Relaxed structures from a DFT study of the coincidence interface of Ir(111) with O-terminated α-quartz SiO2(0001)

They can include metastable forms and reference structures, such as a clean host or a free molecule. Learned potentials proposed many of the starting structures, and made any amorphous part.

A periodic cell (Ir79O48Si20), relaxed in r2SCAN with the first 25 atoms held:
147
Lattice="9.5154 2.3545 0 -6.7967 7.0634 0 0.8996 0.0481 23.8872" pbc="T T T"
Ir 3.301 4.407 0.768
Ir -6.132 6.728 0.81
Ir -0.681 1.996 0.886
Ir 1.991 2.03 0.889
Ir 4.711 2.02 0.9
Ir 7.373 2.006 0.888
Ir -2.09 4.313 0.925
Ir 0.621 4.396 0.934
Ir 6.036 4.402 0.85
Ir -3.429 6.699 0.855
Ir -0.788 6.667 0.912
Ir 4.712 6.738 0.911
Ir 1.964 6.764 0.862
Si 3.661 5.939 21.845
Si 1.976 1.242 21.94
Si 6.921 3.018 21.986
Si -1.114 5.531 22.001
O 3.867 4.544 22.669
O -5.101 6.904 22.7
O 6.925 4.425 22.768
O 2.847 6.952 22.823
O -1.066 4.178 22.867
O -1.355 6.789 23.036
O 1.692 2.418 23.096
O 6.952 1.861 23.161
Ir 3.317 1.26 3.008
Ir 4.668 3.619 2.987
Ir 7.405 3.614 2.992
Ir 6.022 5.945 3.046
Ir -4.833 5.977 3.01
Ir 0.603 5.975 3
Ir 3.31 5.964 3.027
Ir 1.971 8.326 2.987
Ir 0.605 1.242 3.068
Ir -0.753 3.599 3.076
Ir 1.982 3.61 3.058
Ir -2.13 5.937 3.078
Ir -0.764 8.315 3.099
Ir 1.929 0.459 5.243
Ir -2.147 2.817 5.236
Ir 3.294 2.81 5.237
Ir 8.73 2.819 5.236
Ir 1.94 5.174 5.25
Ir 0.577 7.524 5.243
Ir 0.583 2.816 5.274
Ir 6.01 2.816 5.26
Ir -3.508 5.184 5.255
Ir -0.785 5.171 5.252
Ir 4.646 5.165 5.256
Ir -2.143 7.53 5.274
Ir 3.29 7.521 5.259
Ir -0.808 2.047 7.493
Ir 1.918 2.04 7.491
Ir 4.63 2.047 7.477
Ir 7.34 2.054 7.486
Ir -2.164 4.393 7.471
Ir 0.551 4.394 7.481
Ir 3.275 4.396 7.474
Ir 5.984 4.399 7.458
Ir -3.517 6.751 7.495
Ir -0.809 6.751 7.454
Ir 1.889 6.756 7.455
Ir 4.633 6.753 7.476
Ir 3.268 9.107 7.455
Ir -4.916 5.978 9.641
Ir 0.531 1.273 9.658
Ir -0.845 3.611 9.698
Ir 1.882 3.6 9.744
Ir 4.596 3.602 9.652
Ir 7.328 3.62 9.707
Ir -2.195 5.981 9.706
Ir 0.521 5.976 9.69
Ir 3.197 5.961 9.658
Ir 5.957 5.986 9.677
Ir -0.842 8.312 9.733
Ir 1.86 8.319 9.656
Ir 3.241 1.252 9.754
Ir 1.817 0.504 11.845
Ir 8.672 2.818 11.811
Ir -3.597 5.228 11.842
Ir -0.867 5.191 11.816
Ir 4.568 5.237 11.784
Ir 3.237 7.507 11.764
Ir 3.238 2.801 11.909
Ir -2.234 2.896 11.896
Ir 0.458 2.851 11.88
Ir 5.999 2.864 11.866
Ir 1.881 5.178 11.851
Ir -2.181 7.537 11.92
Ir 0.527 7.547 11.907
O 9.876 2.496 13.486
O -0.038 2.742 13.81
O 1.962 5.144 13.798
O -4.146 5.377 13.759
Ir 5.176 4.171 13.867
O -2.118 7.507 13.928
O 0.7 7.508 13.897
O 3.612 2.875 13.996
O 6.742 5.43 14.104
Si 0.063 1.337 14.594
Si 1.106 6.167 14.705
Si 5.905 6.673 14.83
Si 4.451 1.714 14.852
O 5.76 2.648 15.335
O -0.181 5.379 15.302
O 1.377 1.497 15.474
O 8.346 3.186 15.524
O 4.654 5.883 15.585
O -2.736 5.078 15.927
O 2.078 6.558 15.95
O 3.808 1.347 16.275
Si 7.003 2.929 16.374
Si -1.233 5.191 16.495
Si 3.389 5.928 16.637
Si 2.275 1.173 16.74
O 6.685 4.258 17.238
O 3.127 4.418 17.153
O -4.792 6.726 17.176
O 7.006 1.655 17.34
O -1.008 3.82 17.323
O -1.158 6.443 17.489
O 1.92 2.199 17.926
O 3.702 6.849 17.915
Si -2.003 2.909 18.217
Si -0.482 7.632 18.323
Si 2.487 3.627 18.426
Si 4.038 8.335 18.422
O 2.76 9.17 18.924
O 1.273 4.477 19.073
O 6.436 6.107 19.07
O 5.125 1.173 19.227
O -1.077 2.092 19.224
O 0.74 7.062 19.199
O 3.635 3.333 19.514
O -4.43 5.931 19.634
Si 9.193 3.265 19.986
Si 1.268 5.791 20.027
Si 4.437 2.174 20.296
Si -3.517 4.763 20.26
O 2.804 5.951 20.482
O 0.983 1.514 20.703
O -2.209 5.491 20.837
O 8.217 2.668 21.108
O 5.624 2.9 21.078
O 3.475 1.396 21.337
O 0.343 5.658 21.326
O 5.167 6.406 21.434

A slab (Ir78O48Si20), relaxed in r2SCAN with the first 25 atoms held:
146
Lattice="9.5154 2.3545 0 -6.7967 7.0634 0 0 0 35.4769" pbc="T T F"
Si 3.661 5.939 14.786
Si 1.976 1.242 14.881
Si 6.921 3.018 14.927
Si -1.114 5.531 14.942
O 3.867 4.544 15.61
O -5.101 6.904 15.641
O 6.925 4.425 15.709
O -1.066 4.178 15.808
O 2.847 6.952 15.764
O 1.692 2.418 16.037
O -1.355 6.789 15.977
O 6.952 1.861 16.102
Ir 4.201 4.455 17.596
Ir -5.232 6.776 17.638
Ir 0.219 2.044 17.714
Ir 2.89 2.078 17.717
Ir 5.61 2.068 17.728
Ir 8.272 2.054 17.716
Ir -3.904 4.432 17.739
Ir 6.935 4.45 17.679
Ir -2.529 6.747 17.683
Ir 0.112 6.715 17.74
Ir 2.864 6.812 17.69
Ir -1.19 4.361 17.753
Ir 1.52 4.444 17.762
O -1.042 1.631 6.225
O 3.728 2.912 6.225
O 0.678 6.346 6.234
O -4.231 4.862 6.251
O -1.403 2.827 7.241
O -4.856 6.009 7.184
O 3.142 3.93 7.329
O 0.124 7.462 7.252
Si -0.589 1.524 7.776
Si 4.14 2.724 7.779
Si -3.882 4.879 7.833
Si 0.96 6.186 7.819
O 0.94 1.606 8.214
O 5.605 3.058 8.305
O -2.449 5.326 8.371
O 2.394 6.424 8.467
O 3.524 1.542 8.686
O 0.171 5.12 8.732
O 8.183 2.906 8.817
O 4.986 6.156 8.85
Si 2.058 1.339 9.341
Si -1.279 5.02 9.435
Si 6.703 2.78 9.451
Si 3.524 6.043 9.546
O -1.458 3.532 10.032
O -4.832 6.915 9.971
O -0.258 8.359 10.043
O 3.297 4.564 10.162
O 1.863 2.392 10.552
O 6.531 3.851 10.657
O -1.369 6.073 10.659
O 3.447 7.105 10.757
Si -5.53 6.184 11.246
Si -2.211 2.786 11.255
Si 2.509 3.677 11.279
Si -0.685 7.404 11.268
O -6.775 7.063 11.775
O 1.282 4.499 11.944
O -3.247 3.759 12.006
O 0.668 7.037 12.078
O -1.777 8.104 12.215
O -1.096 2.328 12.32
O 3.568 3.218 12.404
O -4.462 6.01 12.451
Si -0.341 1.056 12.938
Si 1.255 5.792 12.926
Si 4.418 2.132 13.237
Si -3.582 4.846 13.162
O 2.785 5.936 13.422
O 1.01 1.568 13.641
O -2.246 5.496 13.788
O 8.233 2.719 14.043
O 5.638 2.867 13.979
O 0.323 5.648 14.226
O 3.489 1.397 14.338
O 5.119 6.504 14.363
Ir -1.187 1.298 19.823
Ir 4.237 1.306 19.842
Ir 5.587 3.659 19.833
Ir -3.913 6.017 19.844
Ir 1.524 6.015 19.837
Ir 2.892 8.371 19.821
Ir 1.531 1.28 19.902
Ir -2.567 3.629 19.88
Ir 0.165 3.639 19.908
Ir 2.901 3.655 19.891
Ir -1.208 5.981 19.916
Ir 4.23 6.009 19.859
Ir 0.158 8.354 19.941
Ir 0.162 0.496 22.08
Ir -1.203 2.848 22.078
Ir 1.527 2.849 22.11
Ir 4.239 2.85 22.081
Ir 6.959 2.848 22.112
Ir -2.562 5.211 22.101
Ir 0.159 5.202 22.092
Ir 2.888 5.209 22.093
Ir 5.595 5.2 22.101
Ir -3.92 7.552 22.087
Ir -1.194 7.562 22.121
Ir 1.525 7.555 22.084
Ir 4.239 7.553 22.11
Ir 0.163 2.065 24.325
Ir 2.882 2.068 24.331
Ir 5.598 2.068 24.335
Ir 8.317 2.072 24.328
Ir -3.92 4.419 24.33
Ir -1.199 4.418 24.328
Ir 1.521 4.42 24.326
Ir 4.239 4.42 24.328
Ir 6.958 4.42 24.324
Ir -5.276 6.774 24.321
Ir -2.561 6.774 24.329
Ir 0.163 6.777 24.327
Ir 2.881 6.776 24.322
Ir -1.198 1.284 26.529
Ir 1.522 1.282 26.537
Ir 4.241 1.28 26.527
Ir -2.559 3.641 26.531
Ir 0.162 3.636 26.53
Ir 2.88 3.637 26.54
Ir 5.598 3.639 26.533
Ir -3.92 5.99 26.538
Ir -1.194 5.991 26.532
Ir 1.523 5.994 26.521
Ir 4.238 5.991 26.548
Ir 2.881 8.349 26.526
Ir 0.164 8.346 26.551
Ir 0.162 0.499 28.703
Ir -1.198 2.848 28.703
Ir 1.52 2.857 28.709
Ir 4.241 2.851 28.702
Ir 6.955 2.856 28.708
Ir -2.556 5.214 28.705
Ir 0.162 5.203 28.702
Ir 2.875 5.206 28.707
Ir 5.606 5.208 28.706
Ir -3.916 7.562 28.705
Ir -1.199 7.557 28.706
Ir 1.525 7.562 28.704
Ir 4.236 7.559 28.708

A slab (Ir78O48Si20), relaxed in r2SCAN with the first 25 atoms held:
146
Lattice="9.5154 2.3545 0 -6.7967 7.0634 0 0 0 34.8285" pbc="T T F"
Si 3.661 5.939 16.523
Si 1.976 1.242 16.618
Si 6.921 3.018 16.665
Si -1.114 5.531 16.679
O 3.867 4.544 17.347
O 6.925 4.425 17.447
O -5.101 6.904 17.379
O -1.066 4.178 17.545
O 2.847 6.952 17.501
O -1.355 6.789 17.714
O 6.952 1.861 17.839
O 1.692 2.418 17.774
Ir 4.201 4.455 19.333
Ir 6.935 4.45 19.416
Ir -2.529 6.747 19.42
Ir -5.232 6.776 19.376
Ir 2.864 6.812 19.427
Ir 0.219 2.044 19.451
Ir 2.89 2.078 19.454
Ir 5.61 2.068 19.465
Ir 8.272 2.054 19.453
Ir -3.904 4.432 19.476
Ir -1.19 4.361 19.49
Ir 1.52 4.444 19.499
Ir 0.112 6.715 19.477
Ir 6.111 2.531 6.268
Ir -0.909 5.466 6.263
Ir 8.55 2.492 6.479
Ir 1.935 0.641 6.64
Ir -3.44 5.495 6.612
Ir 0.576 3.399 6.704
Ir 5 4.651 6.748
Ir 3.32 7.495 6.678
Ir 3.104 2.854 6.783
Ir 2.394 5.222 6.797
Ir 0.69 7.312 6.782
Ir -2.228 7.676 6.796
Ir -2.045 3.339 7.013
O 0.392 0.495 7.933
O -4.751 5.129 8.111
O -0.514 2.83 8.331
O 6.01 5.241 8.391
O 3.293 2.87 8.681
O 2.094 5.162 8.681
O 0.638 7.417 8.685
O -2.138 7.64 8.698
Si -0.141 1.46 9.177
Si 5.453 6.532 9.296
Si 4.332 1.953 9.511
Si 1.015 6.058 9.491
O 5.633 2.81 9.892
O -0.307 5.224 9.866
O 8.187 3.17 10.041
O 1.106 1.738 10.121
O -2.899 4.951 10.094
O 4.348 5.986 10.29
O 3.613 1.504 10.887
Si 6.842 2.904 10.94
Si -1.502 5.152 10.934
O 1.79 6.46 10.852
Si 2.082 1.285 11.322
Si 3.204 5.935 11.428
O -4.973 6.802 11.696
O 0.062 8.631 11.843
O -1.301 3.841 11.851
O 6.626 4.155 11.943
O -1.43 6.441 11.91
O 3.056 4.425 11.961
O 1.778 2.201 12.606
O 3.607 6.913 12.63
Si -0.62 7.527 12.824
Si -2.104 2.875 12.866
Si -5.505 6.054 13.036
Si 2.414 3.57 13.183
O 2.751 9.22 13.614
O 0.605 6.888 13.671
O -1.052 2.169 13.844
O -3.165 3.695 13.753
O -1.712 8.156 13.842
O 1.206 4.377 13.879
O 3.596 3.233 14.214
O -4.354 5.987 14.162
Si -0.323 0.988 14.646
Si 1.22 5.784 14.683
Si -3.535 4.792 14.889
Si 4.445 2.084 14.957
O 2.756 5.964 15.162
O 0.992 1.554 15.379
O -2.203 5.457 15.497
O 5.64 2.815 15.732
O 8.22 2.741 15.769
O 3.486 1.328 16.022
O 0.324 5.763 16.008
O 5.122 6.479 16.07
Ir -1.187 1.298 21.56
Ir 1.533 1.278 21.638
Ir 4.236 1.304 21.579
Ir -2.567 3.63 21.617
Ir 0.165 3.636 21.645
Ir 2.902 3.656 21.628
Ir 5.587 3.659 21.57
Ir -3.916 6.014 21.582
Ir 1.523 6.014 21.576
Ir 4.23 6.007 21.596
Ir 2.892 8.37 21.559
Ir -1.208 5.981 21.652
Ir 0.16 8.353 21.675
Ir 0.165 0.496 23.827
Ir -1.204 2.848 23.822
Ir 4.237 2.847 23.828
Ir -2.559 5.21 23.847
Ir 0.157 5.2 23.838
Ir 2.889 5.205 23.835
Ir 5.596 5.197 23.847
Ir -3.923 7.55 23.83
Ir 1.52 7.553 23.83
Ir 1.527 2.847 23.853
Ir 6.958 2.844 23.853
Ir 4.239 7.549 23.854
Ir -1.191 7.562 23.864
Ir 0.162 2.064 26.046
Ir 8.319 2.068 26.05
Ir 1.524 4.421 26.049
Ir 6.96 4.42 26.047
Ir -5.275 6.773 26.043
Ir 2.881 6.774 26.047
Ir 2.884 2.065 26.057
Ir 5.599 2.068 26.061
Ir -3.919 4.418 26.055
Ir -1.2 4.414 26.051
Ir 4.237 4.42 26.051
Ir -2.563 6.775 26.052
Ir 0.166 6.775 26.051
Ir -1.197 1.281 28.219
Ir 1.527 1.277 28.221
Ir 4.243 1.279 28.222
Ir -2.556 3.644 28.223
Ir 0.155 3.631 28.215
Ir 2.886 3.639 28.226
Ir 5.591 3.637 28.223
Ir -3.926 5.987 28.226
Ir -1.188 5.987 28.218
Ir 1.52 5.998 28.217
Ir 4.24 5.98 28.232
Ir 0.164 8.343 28.232
Ir 2.88 8.353 28.217

A slab (Ir78O48Si20), relaxed in r2SCAN with the first 25 atoms held:
146
Lattice="9.5154 2.3545 0 -6.7967 7.0634 0 0 0 35.521" pbc="T T F"
Si 3.661 5.939 14.83
Si 1.976 1.242 14.925
Si 6.921 3.018 14.972
Si -1.114 5.531 14.986
O 3.867 4.544 15.654
O -5.101 6.904 15.686
O 6.925 4.425 15.753
O 2.847 6.952 15.808
O -1.066 4.178 15.852
O -1.355 6.789 16.021
O 6.952 1.861 16.146
O 1.692 2.418 16.081
Ir 4.201 4.455 17.64
Ir 6.935 4.45 17.723
Ir -2.529 6.747 17.727
Ir -5.232 6.776 17.683
Ir 2.864 6.812 17.734
Ir 0.219 2.044 17.758
Ir 2.89 2.078 17.761
Ir 5.61 2.068 17.772
Ir 8.272 2.054 17.76
Ir -3.904 4.432 17.783
Ir -1.19 4.361 17.797
Ir 1.52 4.444 17.806
Ir 0.112 6.715 17.784
O -1.041 1.632 6.271
O 3.741 2.902 6.264
O -4.225 4.864 6.295
O 0.67 6.351 6.281
O -4.851 6.012 7.227
O -1.401 2.83 7.285
O 0.118 7.465 7.303
O 3.151 3.927 7.359
Si -0.586 1.526 7.821
Si 4.146 2.723 7.821
Si -3.878 4.881 7.877
Si 0.959 6.19 7.865
O 0.943 1.609 8.257
O 5.609 3.061 8.352
O -2.447 5.326 8.419
O 2.395 6.426 8.509
O 3.528 1.544 8.73
O 0.174 5.121 8.777
O 8.187 2.909 8.863
O 4.987 6.158 8.893
Si 2.061 1.341 9.384
Si 6.707 2.781 9.497
Si -1.276 5.021 9.482
Si 3.525 6.045 9.589
O -4.831 6.917 10.014
O -1.455 3.533 10.079
O -0.254 8.361 10.089
O 3.297 4.567 10.205
O 1.865 2.394 10.595
O 6.533 3.852 10.704
O -1.365 6.075 10.704
O 3.447 7.108 10.8
Si -2.21 2.788 11.301
Si 2.51 3.679 11.323
Si -5.529 6.187 11.289
Si -0.683 7.406 11.314
O -6.774 7.066 11.818
O -3.248 3.763 12.048
O 1.283 4.5 11.988
O 0.669 7.04 12.124
O -1.776 8.105 12.259
O -1.098 2.33 12.369
O 3.568 3.22 12.448
O -4.463 6.012 12.496
Si -0.341 1.057 12.983
Si 1.255 5.793 12.971
Si -3.583 4.848 13.206
Si 4.417 2.133 13.281
O 2.785 5.936 13.466
O 1.01 1.568 13.686
O -2.246 5.497 13.832
O 5.638 2.868 14.023
O 8.233 2.718 14.087
O 0.323 5.648 14.27
O 3.489 1.398 14.381
O 5.119 6.505 14.407
Ir -1.187 1.298 19.867
Ir 1.531 1.28 19.946
Ir 4.237 1.306 19.886
Ir -2.567 3.628 19.924
Ir 2.901 3.654 19.935
Ir 5.587 3.659 19.877
Ir -3.914 6.016 19.888
Ir 1.523 6.015 19.881
Ir 4.229 6.009 19.903
Ir 2.892 8.371 19.865
Ir 0.165 3.639 19.953
Ir -1.208 5.981 19.96
Ir 0.157 8.353 19.985
Ir 0.161 0.495 22.124
Ir -1.204 2.847 22.122
Ir 4.239 2.849 22.125
Ir -2.563 5.21 22.145
Ir 0.159 5.202 22.136
Ir 2.888 5.208 22.137
Ir 5.595 5.2 22.145
Ir -3.921 7.551 22.131
Ir 1.524 7.555 22.128
Ir 1.527 2.848 22.154
Ir 6.959 2.847 22.156
Ir -1.194 7.561 22.165
Ir 4.239 7.552 22.154
Ir 0.162 2.064 24.369
Ir 2.881 2.067 24.376
Ir 5.598 2.067 24.379
Ir 8.317 2.071 24.372
Ir -3.92 4.418 24.374
Ir -1.2 4.417 24.372
Ir 1.52 4.419 24.37
Ir 4.239 4.419 24.372
Ir 6.958 4.419 24.369
Ir -5.277 6.773 24.365
Ir -2.561 6.773 24.373
Ir 0.163 6.776 24.371
Ir 2.88 6.775 24.366
Ir -1.199 1.283 26.574
Ir 1.521 1.281 26.581
Ir 4.24 1.279 26.571
Ir -2.559 3.64 26.575
Ir 0.161 3.635 26.574
Ir 2.879 3.635 26.584
Ir 5.597 3.637 26.577
Ir -3.92 5.989 26.582
Ir -1.195 5.99 26.577
Ir 1.523 5.993 26.565
Ir 4.237 5.989 26.592
Ir 0.163 8.345 26.595
Ir 2.88 8.347 26.57
Ir 0.161 0.498 28.747
Ir -1.198 2.847 28.747
Ir 4.24 2.849 28.746
Ir -2.557 5.212 28.749
Ir 0.162 5.202 28.746
Ir -3.917 7.56 28.749
Ir 1.524 7.561 28.748
Ir 1.52 2.855 28.753
Ir 6.955 2.855 28.752
Ir 2.875 5.204 28.751
Ir 5.605 5.206 28.75
Ir -1.2 7.555 28.75
Ir 4.235 7.557 28.752
